Relaxed structures from a DFT study of Cd on In's site at the intrinsic stacking fault on (111) in InP (F-43m)

They can include metastable forms and reference structures, such as a clean host or a free molecule. Learned potentials proposed many of the starting structures, and made any amorphous part.

A guest at one site (CdIn95P96, charge -1), relaxed in r2SCAN:
192
Lattice="12.5304 -7.2345 0 0 14.4689 0 0 0 27.3012" pbc="T T T"
P 6.265 -3.617 2.546
P 10.443 -3.618 2.549
P 0 0 2.548
P 4.177 0 2.548
P 8.353 0 2.547
P 2.088 3.617 2.548
P 6.264 3.616 2.549
P 10.442 3.617 2.546
P 0 7.234 2.547
P 4.177 7.234 2.547
P 8.354 7.235 2.546
P 2.088 10.853 2.549
In 8.353 -4.822 3.403
In 2.088 -1.204 3.408
In 6.265 -1.206 3.405
In 10.441 -1.206 3.404
In 0.001 2.411 3.408
In 4.176 2.411 3.408
In 8.354 2.412 3.404
In 2.088 6.029 3.405
In 6.266 6.029 3.404
In 10.442 6.029 3.405
In 0 9.645 3.404
In 4.177 9.645 3.404
P 8.353 -4.822 5.957
P 2.088 -1.203 5.961
P 6.264 -1.205 5.959
P 10.441 -1.206 5.957
P 0.003 2.41 5.961
P 4.174 2.41 5.961
P 8.354 2.412 5.957
P 2.088 6.028 5.959
P 6.267 6.029 5.957
P 10.443 6.029 5.959
P 0 9.644 5.957
P 4.176 9.644 5.957
In 10.442 -6.027 6.817
In 8.353 -2.411 6.819
In 12.528 -2.413 6.817
In 2.088 1.206 6.84
In 6.265 1.208 6.817
In 10.442 1.206 6.816
In 4.179 4.822 6.817
In 8.355 4.824 6.819
In 2.088 8.439 6.819
In 6.265 8.44 6.816
In 0.002 12.056 6.817
In 4.175 12.056 6.817
P 10.442 -6.028 9.366
P 4.176 -2.412 9.366
P 8.354 -2.412 9.371
P 2.088 1.206 9.384
P 6.265 1.206 9.366
P 10.442 1.206 9.368
P -0.001 4.822 9.366
P 4.177 4.822 9.366
P 8.353 4.823 9.371
P 2.088 8.44 9.371
P 6.265 8.44 9.368
P 0.001 12.057 9.366
In 6.262 -3.617 10.231
In 10.444 -3.619 10.235
In 8.352 0.002 10.231
In 6.263 3.616 10.235
In 10.445 3.618 10.231
In -0.001 7.232 10.231
In 4.178 7.232 10.231
In 8.356 7.236 10.231
In 2.088 10.854 10.235
In 4.183 -0.004 10.255
In 2.088 3.625 10.255
In 12.524 7.23 10.255
P 10.452 -3.623 12.796
P 4.178 -0.001 12.788
P 8.363 -0.002 12.791
P 12.528 0.009 12.791
P 2.088 3.619 12.788
P 6.255 3.611 12.796
P 10.435 3.61 12.791
P 4.179 7.244 12.791
P 8.344 7.232 12.791
P 12.529 7.233 12.788
P 6.272 10.845 12.791
P 2.088 10.863 12.796
In 4.189 -2.385 13.626
In 8.362 -2.417 13.634
In 6.248 1.181 13.626
In 10.442 1.205 13.643
In 0.029 4.82 13.626
In 4.147 4.821 13.626
In 8.345 4.818 13.634
In 12.517 4.849 13.626
In 2.088 8.45 13.634
In 6.265 8.44 13.643
In 10.458 8.415 13.626
Cd 2.088 1.205 13.651
P 4.179 -2.403 16.202
P 8.355 -2.412 16.204
P 2.089 1.206 16.217
P 6.259 1.2 16.202
P 10.442 1.206 16.211
P 0.009 4.82 16.202
P 4.168 4.82 16.202
P 8.352 4.822 16.204
P 12.529 4.832 16.202
P 2.089 8.442 16.204
P 6.265 8.44 16.211
P 10.449 8.434 16.202
In 6.26 -3.612 17.048
In 10.449 -3.621 17.04
In 8.347 0.002 17.048
In 6.259 3.613 17.04
In 10.448 3.623 17.048
In 0.002 7.227 17.048
In 4.175 7.227 17.048
In 8.361 7.237 17.048
In 2.089 10.86 17.04
In 0.025 0.015 17.06
In 4.152 0.015 17.06
In 2.089 3.588 17.06
P 6.268 -3.617 19.614
P 10.445 -3.619 19.608
P 4.184 -0.004 19.627
P 8.355 -0.002 19.614
P 2.089 3.626 19.627
P 6.262 3.615 19.608
P 10.44 3.617 19.613
P 0.002 7.237 19.614
P 4.175 7.237 19.614
P 8.353 7.232 19.613
P 12.523 7.23 19.627
P 2.089 10.855 19.608
In 8.357 -4.824 20.459
In 2.089 -1.202 20.464
In 6.269 -1.208 20.47
In 10.445 -1.208 20.459
In 0.003 2.41 20.464
In 4.174 2.41 20.464
In 8.351 2.411 20.459
In 2.089 6.032 20.47
In 6.263 6.026 20.459
In 10.439 6.027 20.47
In 0.001 9.649 20.459
In 4.176 9.649 20.459
P 8.355 -4.824 23.023
P 2.089 -1.207 23.028
P 6.269 -1.208 23.032
P 10.443 -1.206 23.023
P -0.001 2.412 23.028
P 4.178 2.412 23.028
P 8.353 2.411 23.023
P 2.089 6.033 23.032
P 6.264 6.028 23.023
P 10.439 6.027 23.032
P 0 9.647 23.023
P 4.177 9.647 23.023
In 10.442 -6.029 23.878
In 4.177 -2.411 23.878
In 8.357 -2.413 23.879
In 2.089 1.206 23.878
In 6.265 1.205 23.878
In 10.442 1.206 23.874
In 0.001 4.823 23.878
In 4.177 4.823 23.878
In 8.35 4.821 23.879
In 2.089 8.444 23.879
In 6.265 8.44 23.873
In 0 12.058 23.878
P 10.442 -6.029 26.438
P 4.177 -2.412 26.438
P 8.356 -2.413 26.439
P 2.088 1.206 26.438
P 6.265 1.206 26.438
P 10.442 1.206 26.435
P 0 4.823 26.438
P 4.177 4.823 26.438
P 8.352 4.822 26.439
P 2.088 8.442 26.439
P 6.265 8.44 26.435
P 0 12.057 26.438
In 6.266 -3.617 27.291
In 10.444 -3.618 27.294
In 0 0 27.292
In 4.177 0 27.292
In 8.354 0 27.291
In 2.089 3.617 27.292
In 6.264 3.617 27.294
In 10.442 3.617 27.291
In 0 7.235 27.291
In 4.177 7.235 27.291
In 8.353 7.234 27.291
In 2.089 10.853 27.294

A guest at one site (CdIn95P96, charge -1), relaxed in r2SCAN:
192
Lattice="12.5304 -7.2345 0 0 14.4689 0 0 0 27.3012" pbc="T T T"
P 6.261 -3.615 2.546
P 10.443 -3.619 2.549
P 4.175 0 2.549
P 2.088 3.615 2.549
P 6.27 3.62 2.546
P 10.444 3.619 2.549
P 0 7.229 2.546
P 8.356 7.234 2.549
P 2.087 10.853 2.549
P 0 0 2.551
P 8.354 0 2.551
P 4.177 7.234 2.551
In 8.35 -4.821 3.402
In 2.087 -1.205 3.417
In 6.263 -1.204 3.409
In 10.442 -1.209 3.409
In 0 2.409 3.417
In 4.181 2.414 3.402
In 8.357 2.413 3.409
In 2.089 6.025 3.409
In 6.268 6.03 3.409
In 10.444 6.029 3.417
In 0 9.641 3.402
In 4.174 9.647 3.409
P 8.349 -4.82 5.95
P 4.182 2.414 5.95
P 0 9.64 5.95
P 2.081 -1.201 5.966
P 6.261 -1.203 5.962
P 10.442 -1.211 5.962
P 0 2.402 5.966
P 8.359 2.414 5.962
P 2.089 6.023 5.962
P 6.27 6.031 5.962
P 10.45 6.033 5.966
P 4.173 9.649 5.962
In 10.431 -6.023 6.842
In 4.167 -2.406 6.822
In 8.349 -2.413 6.816
In 2.1 1.212 6.842
In 6.267 1.211 6.816
In 10.447 1.202 6.816
In 0 4.811 6.822
In 4.183 4.821 6.816
In 8.364 4.829 6.822
In 2.085 8.436 6.816
In 6.264 8.446 6.816
In 0 12.044 6.842
P 10.442 -6.029 9.368
P 4.167 -2.406 9.376
P 8.347 -2.406 9.37
P 2.089 1.206 9.368
P 6.274 1.209 9.37
P 10.441 1.196 9.37
P 0 4.811 9.376
P 4.184 4.829 9.37
P 8.364 4.829 9.376
P 2.09 8.431 9.37
P 6.257 8.443 9.37
P 0 12.057 9.368
In 6.257 -3.612 10.217
In 10.43 -3.644 10.207
Cd 0 0 10.227
In 4.161 0.024 10.206
In 8.354 0 10.22
In 2.102 3.591 10.206
In 6.275 3.622 10.217
In 10.472 3.619 10.206
In 0.001 7.224 10.217
In 4.177 7.234 10.22
In 8.371 7.259 10.206
In 2.06 10.854 10.206
P 6.264 -3.617 12.786
P 10.441 -3.626 12.782
P 0 0 12.794
P 4.17 0.005 12.782
P 8.354 0 12.788
P 2.09 3.608 12.782
P 6.267 3.618 12.786
P 10.451 3.62 12.782
P 0 7.233 12.786
P 4.177 7.234 12.788
P 8.361 7.24 12.782
P 2.08 10.855 12.782
In 10.468 -6.044 13.644
In 4.17 -2.408 13.626
In 8.36 -2.416 13.633
In 2.063 1.191 13.644
In 6.258 1.202 13.633
In 10.443 1.213 13.633
In 0 4.815 13.626
In 4.171 4.818 13.633
In 8.36 4.827 13.626
In 2.088 8.448 13.633
In 6.272 8.437 13.633
In 0 12.087 13.644
P 10.437 -6.026 16.218
P 4.176 -2.411 16.201
P 8.354 -2.412 16.205
P 2.094 1.209 16.218
P 6.266 1.206 16.205
P 10.442 1.206 16.205
P 0 4.821 16.201
P 4.177 4.823 16.205
P 8.356 4.824 16.201
P 2.089 8.44 16.205
P 6.266 8.44 16.205
P 0 12.052 16.218
In 6.264 -3.616 17.05
In 0.001 0 17.05
In 6.268 3.618 17.05
In 0.001 7.232 17.05
In 10.443 -3.616 17.056
In 4.178 0 17.056
In 8.354 0 17.051
In 2.089 3.618 17.056
In 10.442 3.617 17.056
In 4.177 7.234 17.051
In 8.353 7.234 17.056
In 2.09 10.851 17.056
P 6.266 -3.618 19.613
P 10.443 -3.615 19.619
P 0 0 19.615
P 4.179 -0.002 19.619
P 8.354 0 19.614
P 2.088 3.62 19.619
P 6.265 3.617 19.614
P 10.44 3.616 19.619
P 0 7.235 19.613
P 4.177 7.234 19.614
P 8.352 7.233 19.619
P 2.091 10.851 19.619
In 8.354 -4.823 20.466
In 2.088 -1.205 20.467
In 6.267 -1.207 20.468
In 10.443 -1.204 20.468
In 0 2.41 20.467
In 4.177 2.411 20.466
In 8.352 2.411 20.468
In 2.089 6.031 20.468
In 6.264 6.027 20.468
In 10.444 6.029 20.467
In 0 9.646 20.466
In 4.179 9.645 20.468
P 8.354 -4.823 23.027
P 2.088 -1.206 23.027
P 6.267 -1.206 23.028
P 10.442 -1.205 23.028
P 0 2.411 23.027
P 4.177 2.411 23.027
P 8.353 2.411 23.028
P 2.089 6.03 23.028
P 6.264 6.028 23.028
P 10.443 6.029 23.027
P 0 9.646 23.027
P 4.178 9.645 23.028
In 10.443 -6.029 23.882
In 4.177 -2.411 23.88
In 8.355 -2.412 23.882
In 2.089 1.206 23.882
In 6.265 1.205 23.882
In 10.442 1.206 23.882
In 0 4.823 23.88
In 4.176 4.823 23.882
In 8.354 4.823 23.88
In 2.089 8.441 23.882
In 6.266 8.44 23.882
In 0 12.057 23.882
P 10.443 -6.029 26.439
P 4.176 -2.411 26.436
P 8.354 -2.412 26.44
P 2.088 1.205 26.439
P 6.265 1.205 26.44
P 10.442 1.206 26.44
P 0 4.821 26.436
P 4.177 4.823 26.44
P 8.355 4.823 26.436
P 2.089 8.44 26.44
P 6.266 8.44 26.44
P 0 12.058 26.439
In 6.264 -3.616 27.294
In 10.443 -3.618 27.296
In 0 0 27.298
In 4.176 -0.001 27.296
In 8.354 0 27.297
In 2.088 3.617 27.296
In 6.268 3.618 27.294
In 10.443 3.618 27.296
In 0 7.232 27.294
In 4.177 7.234 27.297
In 8.355 7.234 27.296
In 2.089 10.852 27.296

A guest at one site (CdIn95P96, charge -1), relaxed in r2SCAN:
192
Lattice="12.5304 -7.2345 0 0 14.4689 0 0 0 27.3012" pbc="T T T"
P 6.267 -3.618 2.548
P 10.442 -3.617 2.547
P 0 0 2.547
P 4.177 0 2.547
P 8.354 0 2.544
P 2.089 3.617 2.547
P 6.264 3.616 2.548
P 10.442 3.617 2.548
P 0 7.236 2.548
P 4.177 7.234 2.544
P 8.354 7.234 2.548
P 2.089 10.851 2.547
In 8.355 -4.824 3.403
In 2.089 -1.206 3.402
In 6.266 -1.206 3.4
In 10.442 -1.205 3.4
In 0 2.411 3.402
In 4.176 2.411 3.403
In 8.354 2.411 3.4
In 2.089 6.029 3.4
In 6.265 6.029 3.4
In 10.443 6.029 3.402
In 0 9.647 3.403
In 4.178 9.645 3.4
P 8.355 -4.824 5.96
P 2.088 -1.206 5.959
P 6.266 -1.206 5.957
P 10.442 -1.206 5.957
P 0 2.411 5.959
P 4.176 2.411 5.96
P 8.354 2.411 5.957
P 2.089 6.029 5.957
P 6.265 6.029 5.957
P 10.443 6.029 5.959
P 0 9.647 5.96
P 4.177 9.645 5.957
In 10.444 -6.03 6.819
In 4.177 -2.412 6.813
In 8.354 -2.412 6.814
In 2.088 1.205 6.819
In 6.266 1.206 6.814
In 10.443 1.205 6.814
In 0 4.823 6.813
In 4.178 4.823 6.814
In 8.354 4.823 6.813
In 2.089 8.44 6.814
In 6.265 8.441 6.814
In 0 12.059 6.819
P 10.445 -6.03 9.372
P 4.177 -2.412 9.366
P 8.353 -2.412 9.368
P 2.086 1.204 9.371
P 6.266 1.206 9.368
P 10.443 1.205 9.368
P 0 4.823 9.366
P 4.178 4.823 9.368
P 8.354 4.823 9.366
P 2.088 8.439 9.368
P 6.265 8.441 9.368
P 0 12.06 9.372
In 6.265 -3.617 10.233
In 10.442 -3.617 10.231
In 4.178 0 10.231
In 8.354 0 10.231
In 2.089 3.617 10.231
In 6.267 3.618 10.233
In 10.442 3.617 10.231
In 0 7.233 10.233
In 4.177 7.234 10.231
In 8.354 7.234 10.231
In 2.089 10.851 10.231
In 0.001 0 10.254
P 6.266 -3.618 12.792
P 10.443 -3.617 12.786
P 0 0 12.805
P 4.177 -0.001 12.786
P 8.354 0 12.79
P 2.088 3.617 12.786
P 6.265 3.617 12.792
P 10.441 3.617 12.786
P 0 7.234 12.792
P 4.177 7.234 12.789
P 8.354 7.233 12.786
P 2.089 10.852 12.786
In 10.435 -6.025 13.676
In 4.175 -2.411 13.655
In 8.357 -2.413 13.651
In 2.095 1.209 13.676
In 6.263 1.203 13.651
In 10.441 1.208 13.651
In 0 4.821 13.654
In 4.174 4.822 13.651
In 8.356 4.824 13.655
In 2.089 8.443 13.651
In 6.267 8.438 13.651
In 0 12.049 13.676
P 10.441 -6.028 16.209
P 4.168 -2.406 16.215
P 8.348 -2.405 16.212
P 2.09 1.206 16.209
P 6.275 1.208 16.212
P 10.44 1.197 16.212
P 0 4.812 16.215
P 4.184 4.829 16.212
P 8.364 4.828 16.215
P 2.091 8.431 16.212
P 6.257 8.442 16.212
P 0 12.056 16.209
In 10.431 -3.643 17.042
In 4.161 0.023 17.042
In 2.101 3.591 17.042
In 10.471 3.62 17.042
In 8.371 7.257 17.042
In 2.061 10.855 17.042
In 6.257 -3.612 17.051
Cd 0.001 0 17.063
In 8.354 0 17.058
In 6.275 3.622 17.051
In 0.001 7.224 17.051
In 4.177 7.234 17.058
P 6.267 -3.618 19.614
P 10.45 -3.621 19.611
P 0 0 19.623
P 4.17 -0.004 19.611
P 8.354 0 19.62
P 2.082 3.613 19.611
P 6.264 3.616 19.614
P 10.442 3.625 19.611
P 0 7.236 19.614
P 4.177 7.234 19.62
P 8.361 7.23 19.611
P 2.089 10.86 19.611
In 8.361 -4.827 20.454
In 2.063 -1.191 20.467
In 6.258 -1.204 20.458
In 10.444 -1.214 20.458
In 0.001 2.382 20.467
In 4.171 2.408 20.454
In 8.36 2.417 20.458
In 2.087 6.021 20.458
In 6.273 6.031 20.458
In 10.468 6.043 20.467
In 0.001 9.654 20.454
In 4.171 9.651 20.458
P 8.357 -4.825 23.022
P 2.096 -1.21 23.035
P 6.266 -1.208 23.024
P 10.444 -1.204 23.024
P 0 2.42 23.035
P 4.175 2.41 23.022
P 8.352 2.412 23.024
P 2.088 6.03 23.024
P 6.265 6.027 23.024
P 10.435 6.024 23.035
P 0 9.649 23.022
P 4.179 9.646 23.024
In 10.446 -6.031 23.874
In 4.18 -2.413 23.88
In 8.356 -2.413 23.87
In 2.086 1.204 23.874
In 6.263 1.205 23.87
In 10.443 1.208 23.87
In 0.001 4.826 23.88
In 4.175 4.821 23.87
In 8.351 4.821 23.88
In 2.089 8.443 23.87
In 6.268 8.439 23.87
In 0 12.061 23.874
P 10.442 -6.028 26.438
P 4.181 -2.414 26.442
P 8.355 -2.412 26.434
P 2.089 1.206 26.438
P 6.265 1.205 26.434
P 10.442 1.207 26.434
P 0 4.827 26.442
P 4.176 4.822 26.434
P 8.351 4.821 26.442
P 2.089 8.441 26.434
P 6.267 8.439 26.434
P 0 12.057 26.438
In 6.269 -3.619 27.289
In 10.443 -3.617 27.288
In 0 0 27.288
In 4.177 0 27.288
In 8.354 0 27.285
In 2.088 3.617 27.288
In 6.263 3.615 27.289
In 10.442 3.617 27.288
In 0.001 7.238 27.289
In 4.177 7.234 27.285
In 8.354 7.234 27.288
In 2.089 10.852 27.288

A guest at one site (CdIn95P96, charge -1), relaxed in r2SCAN:
192
Lattice="12.5304 -7.2345 0 0 14.4689 0 0 0 27.3012" pbc="T T T"
P 6.268 -3.617 2.543
P 10.445 -3.619 2.541
P 8.355 -0.002 2.543
P 6.263 3.616 2.541
P 10.441 3.617 2.543
P 0.002 7.236 2.543
P 4.176 7.236 2.543
P 8.353 7.233 2.543
P 2.089 10.854 2.541
P 4.185 -0.004 2.554
P 2.089 3.626 2.554
P 12.524 7.23 2.554
In 8.357 -4.824 3.39
In 2.089 -1.202 3.393
In 6.269 -1.207 3.399
In 10.444 -1.207 3.39
In 0.004 2.41 3.393
In 4.174 2.41 3.393
In 8.352 2.411 3.39
In 2.089 6.032 3.399
In 6.264 6.027 3.39
In 10.44 6.027 3.399
In 0.001 9.648 3.39
In 4.177 9.648 3.39
P 8.355 -4.824 5.954
P 2.089 -1.206 5.958
P 6.269 -1.208 5.961
P 10.443 -1.206 5.954
P 0 2.412 5.957
P 4.178 2.412 5.958
P 8.353 2.411 5.954
P 2.089 6.033 5.961
P 6.265 6.028 5.954
P 10.439 6.027 5.961
P 0 9.647 5.954
P 4.177 9.647 5.954
In 10.443 -6.029 6.807
In 4.178 -2.411 6.808
In 8.357 -2.413 6.809
In 2.089 1.206 6.807
In 6.266 1.205 6.808
In 10.443 1.206 6.804
In 0.001 4.823 6.807
In 4.177 4.823 6.808
In 8.351 4.821 6.809
In 2.089 8.444 6.809
In 6.266 8.44 6.804
In 0 12.058 6.808
P 10.442 -6.029 9.367
P 4.177 -2.412 9.367
P 8.356 -2.412 9.368
P 2.089 1.206 9.367
P 6.266 1.206 9.367
P 10.442 1.206 9.364
P 0 4.823 9.367
P 4.177 4.823 9.367
P 8.353 4.822 9.368
P 2.089 8.442 9.368
P 6.266 8.44 9.364
P 0.001 12.057 9.367
In 6.266 -3.618 10.224
In 10.444 -3.618 10.227
In 0.001 0 10.225
In 4.177 0 10.226
In 8.355 0 10.224
In 2.089 3.617 10.225
In 6.265 3.617 10.228
In 10.443 3.617 10.224
In 0 7.235 10.224
In 4.178 7.235 10.225
In 8.354 7.235 10.224
In 2.089 10.853 10.228
P 6.265 -3.618 12.787
P 10.442 -3.617 12.79
P 0.001 0 12.788
P 4.177 0 12.788
P 8.354 0.001 12.788
P 2.089 3.616 12.788
P 6.266 3.617 12.79
P 10.443 3.616 12.787
P -0.001 7.234 12.787
P 4.178 7.234 12.788
P 8.354 7.236 12.787
P 2.089 10.851 12.79
In 10.443 -6.029 13.65
In 8.352 -2.411 13.647
In 0.001 4.823 13.65
In 8.356 4.824 13.647
In 2.089 8.438 13.647
In 0 12.058 13.65
In 4.177 -2.411 13.65
In 2.089 1.205 13.652
In 6.265 1.205 13.65
In 10.442 1.206 13.651
In 4.176 4.823 13.65
In 6.265 8.44 13.651
P 10.444 -6.029 16.21
P 4.176 -2.41 16.21
P 8.349 -2.409 16.206
P 2.089 1.206 16.212
P 6.263 1.206 16.21
P 10.442 1.206 16.212
P 0.001 4.821 16.21
P 4.176 4.821 16.21
P 8.359 4.826 16.207
P 2.089 8.435 16.207
P 6.266 8.44 16.212
P 0.002 12.059 16.21
In 6.263 -3.616 17.069
In 10.438 -3.615 17.062
In 0.002 0.001 17.077
In 4.176 0.001 17.077
In 8.351 0.002 17.069
In 2.089 3.615 17.077
In 6.27 3.62 17.062
In 10.445 3.619 17.069
In 0 7.231 17.069
In 4.178 7.231 17.069
In 8.357 7.236 17.069
In 2.089 10.846 17.062
P 6.261 -3.615 19.622
P 10.437 -3.614 19.609
P 0.008 0.004 19.625
P 4.169 0.004 19.625
P 8.349 0.003 19.622
P 2.089 3.608 19.625
P 6.271 3.62 19.61
P 10.447 3.62 19.621
P 0 7.229 19.622
P 4.177 7.229 19.622
P 8.358 7.237 19.621
P 2.089 10.845 19.609
In 8.353 -4.818 20.475
In 12.519 -4.816 20.501
In 6.256 -1.2 20.481
In 10.437 -1.208 20.476
In 4.188 2.418 20.502
In 8.355 2.417 20.476
In 2.089 6.017 20.48
In 6.271 6.027 20.476
In 10.452 6.034 20.481
In 0.004 9.642 20.476
In 4.173 9.642 20.476
In 2.089 13.25 20.502
P 8.346 -4.82 23.03
P 2.088 -1.206 23.028
P 6.256 -1.2 23.035
P 10.435 -1.2 23.031
P 0 2.411 23.028
P 4.178 2.412 23.028
P 8.362 2.415 23.031
P 2.089 6.017 23.035
P 6.273 6.034 23.031
P 10.452 6.034 23.035
P -0.001 9.637 23.031
P 4.179 9.637 23.031
In 10.459 -6.005 23.862
In 8.345 -2.406 23.872
In 12.519 -2.438 23.862
Cd 2.089 1.206 23.88
In 6.249 1.229 23.862
In 10.442 1.206 23.877
In 4.189 4.797 23.862
In 8.364 4.828 23.872
In 2.089 8.429 23.872
In 6.266 8.44 23.877
In 0.028 12.06 23.862
In 4.149 12.06 23.862
P 10.449 -6.033 26.432
P 4.177 -2.404 26.432
P 8.355 -2.412 26.436
P 2.089 1.206 26.442
P 6.259 1.202 26.432
P 10.443 1.206 26.439
P 0.007 4.819 26.431
P 4.17 4.819 26.432
P 8.353 4.822 26.436
P 2.089 8.441 26.436
P 6.266 8.44 26.439
P 0 12.065 26.432
In 6.26 -3.612 27.278
In 10.449 -3.621 27.275
In 0.027 0.015 27.287
In 4.152 0.015 27.287
In 8.347 0.003 27.278
In 2.089 3.587 27.287
In 6.259 3.613 27.275
In 10.449 3.622 27.278
In 0.002 7.226 27.278
In 4.176 7.227 27.278
In 8.362 7.237 27.278
In 2.089 10.859 27.275

A guest at one site (CdIn95P96, charge -1), relaxed in r2SCAN:
192
Lattice="12.5304 -7.2345 0 0 14.4689 0 0 0 27.3012" pbc="T T T"
P 6.266 -3.617 2.545
P 10.449 -3.62 2.541
P 4.17 -0.003 2.541
P 8.354 0.001 2.548
P 2.082 3.614 2.541
P 6.264 3.617 2.545
P 10.442 3.625 2.541
P 0 7.236 2.545
P 4.177 7.235 2.548
P 8.36 7.231 2.541
P 2.088 10.86 2.541
P 0 0.001 2.55
In 8.361 -4.826 3.385
In 2.062 -1.19 3.396
In 6.258 -1.202 3.388
In 10.443 -1.213 3.388
In 0 2.382 3.396
In 4.17 2.408 3.385
In 8.36 2.417 3.388
In 2.087 6.022 3.388
In 6.273 6.032 3.388
In 10.468 6.044 3.396
In 0 9.654 3.385
In 4.171 9.652 3.388
P 8.356 -4.824 5.952
P 2.096 -1.209 5.965
P 6.266 -1.207 5.954
P 10.443 -1.204 5.954
P 0 2.42 5.965
P 4.174 2.411 5.952
P 8.352 2.412 5.954
P 2.087 6.031 5.954
P 6.264 6.028 5.954
P 10.435 6.025 5.965
P 0 9.649 5.952
P 4.179 9.647 5.954
In 10.446 -6.03 6.804
In 4.18 -2.412 6.809
In 8.356 -2.412 6.801
In 2.085 1.204 6.804
In 6.263 1.206 6.801
In 10.442 1.209 6.801
In 0 4.827 6.809
In 4.175 4.822 6.801
In 8.351 4.822 6.809
In 2.088 8.443 6.801
In 6.267 8.44 6.801
In 0 12.062 6.804
P 10.441 -6.028 9.367
P 4.18 -2.413 9.371
P 8.354 -2.411 9.364
P 2.089 1.207 9.367
P 6.265 1.206 9.364
P 10.442 1.207 9.364
P 0 4.827 9.371
P 4.176 4.823 9.364
P 8.35 4.822 9.371
P 2.089 8.441 9.364
P 6.266 8.44 9.364
P 0 12.057 9.367
In 6.268 -3.618 10.223
In 10.442 -3.616 10.222
In 0 0.001 10.221
In 4.177 0 10.222
In 8.354 0.001 10.22
In 2.088 3.618 10.222
In 6.262 3.616 10.223
In 10.442 3.618 10.222
In 0 7.238 10.223
In 4.177 7.235 10.22
In 8.354 7.235 10.222
In 2.089 10.852 10.222
P 6.266 -3.617 12.789
P 10.441 -3.617 12.788
P 0 0.001 12.788
P 4.177 0.001 12.788
P 8.353 0.001 12.787
P 2.089 3.618 12.788
P 6.264 3.617 12.789
P 10.442 3.617 12.788
P 0 7.237 12.789
P 4.177 7.235 12.787
P 8.353 7.235 12.788
P 2.088 10.852 12.788
In 10.442 -6.028 13.646
In 4.177 -2.411 13.644
In 8.354 -2.41 13.647
In 2.088 1.206 13.646
In 6.265 1.205 13.647
In 10.441 1.206 13.647
In 0 4.823 13.644
In 4.176 4.824 13.647
In 8.353 4.823 13.644
In 2.089 8.441 13.647
In 6.265 8.44 13.647
In 0 12.058 13.646
P 10.442 -6.028 16.209
P 4.175 -2.41 16.207
P 8.354 -2.411 16.21
P 2.088 1.206 16.209
P 6.265 1.206 16.21
P 10.442 1.206 16.21
P 0 4.822 16.207
P 4.177 4.824 16.21
P 8.355 4.824 16.207
P 2.089 8.441 16.21
P 6.265 8.441 16.21
P 0 12.058 16.209
In 6.263 -3.615 17.063
In 10.443 -3.617 17.066
In 0 0.001 17.068
In 4.176 0 17.066
In 8.354 0.001 17.067
In 2.088 3.618 17.066
In 6.267 3.619 17.063
In 10.442 3.619 17.066
In 0 7.233 17.063
In 4.177 7.235 17.067
In 8.354 7.235 17.066
In 2.088 10.853 17.066
P 6.26 -3.614 19.616
P 10.443 -3.619 19.619
P 0 0.001 19.621
P 4.174 0.001 19.619
P 8.353 0.001 19.622
P 2.087 3.616 19.619
P 6.27 3.62 19.616
P 10.443 3.62 19.619
P 0 7.23 19.616
P 4.177 7.235 19.622
P 8.356 7.235 19.619
P 2.087 10.854 19.619
In 8.349 -4.82 20.472
In 2.087 -1.204 20.487
In 6.263 -1.203 20.479
In 10.442 -1.208 20.479
In 0 2.41 20.487
In 4.181 2.415 20.472
In 8.356 2.414 20.479
In 2.089 6.026 20.479
In 6.268 6.031 20.479
In 10.444 6.03 20.487
In 0 9.641 20.472
In 4.174 9.648 20.479
P 8.348 -4.819 23.02
P 2.081 -1.201 23.036
P 6.26 -1.202 23.032
P 10.442 -1.211 23.032
P 0 2.403 23.036
P 4.182 2.415 23.02
P 8.358 2.415 23.032
P 2.088 6.024 23.032
P 6.27 6.032 23.032
P 10.45 6.034 23.036
P 0 9.64 23.02
P 4.172 9.649 23.032
In 10.431 -6.021 23.912
In 4.167 -2.405 23.892
In 8.348 -2.413 23.886
In 2.1 1.213 23.912
In 6.266 1.212 23.886
In 10.446 1.202 23.886
In 0 4.812 23.891
In 4.182 4.822 23.886
In 8.364 4.829 23.892
In 2.084 8.437 23.886
In 6.264 8.446 23.886
In 0 12.045 23.912
P 10.442 -6.028 26.439
P 4.167 -2.405 26.446
P 8.347 -2.405 26.441
P 2.089 1.207 26.439
P 6.273 1.209 26.441
P 10.441 1.197 26.441
P 0 4.812 26.446
P 4.184 4.829 26.441
P 8.363 4.829 26.446
P 2.09 8.432 26.441
P 6.257 8.444 26.441
P 0 12.058 26.439
In 6.256 -3.611 27.283
In 10.43 -3.643 27.273
Cd 0 0.001 27.29
In 4.16 0.024 27.273
In 8.354 0.001 27.287
In 2.1 3.592 27.273
In 6.275 3.623 27.283
In 10.47 3.621 27.273
In 0 7.224 27.283
In 4.177 7.235 27.287
In 8.37 7.258 27.273
In 2.06 10.855 27.273
